Relaxed crystal structures

ScCl3 (R-3), relaxed in r2SCAN:
{"group": "R-3", "cell": {"a": 6.426, "c": 18.511}, "sites": [["Sc", "6c", 0, 0, 0.3334], ["Cl", "18f", 0.638, 0.0001, 0.0765]]}

ScCl2F (Immm), relaxed in r2SCAN:
{"group": "Immm", "cell": {"a": 3.657, "b": 4.027, "c": 12.385}, "sites": [["Sc", "2a", 0, 0, 0], ["F", "2d", 0.5, 0, 0.5], ["Cl", "4j", 0.5, 0, 0.1377]]}

ScCl3 (P63/mcm), relaxed in r2SCAN:
{"group": "P6_3/mcm", "cell": {"a": 6.475, "c": 6.436}, "sites": [["Sc", "2b", 0, 0, 0], ["Cl", "6g", 0.2963, 0, 0.25]]}

ScCl2 (Pm), no spin, relaxed in r2SCAN:
{"group": "Pm", "cell": {"a": 6.115, "b": 3.504, "c": 6.82, "beta": 107.55}, "sites": [["Sc", "1a", 0, 0, 0], ["Sc", "1b", 0.4714, 0.5, 0.0005], ["Cl", "1b", 0.2317, 0.5, 0.2504], ["Cl", "1b", 0.0639, 0.5, 0.75], ["Cl", "1a", 0.7397, 0, 0.2422], ["Cl", "1a", 0.5762, 0, 0.7582]]}

ScCl3 (Pm-3m), relaxed in r2SCAN:
{"group": "Pm-3m", "cell": {"a": 4.968}, "sites": [["Sc", "1a", 0, 0, 0], ["Cl", "3d", 0.5, 0, 0]]}

ScCl3 (Immm), relaxed in r2SCAN:
{"group": "Immm", "cell": {"a": 3.666, "b": 4.979, "c": 11.45}, "sites": [["Sc", "2a", 0, 0, 0], ["Cl", "2d", 0.5, 0, 0.5], ["Cl", "4j", 0.5, 0, 0.1482]]}
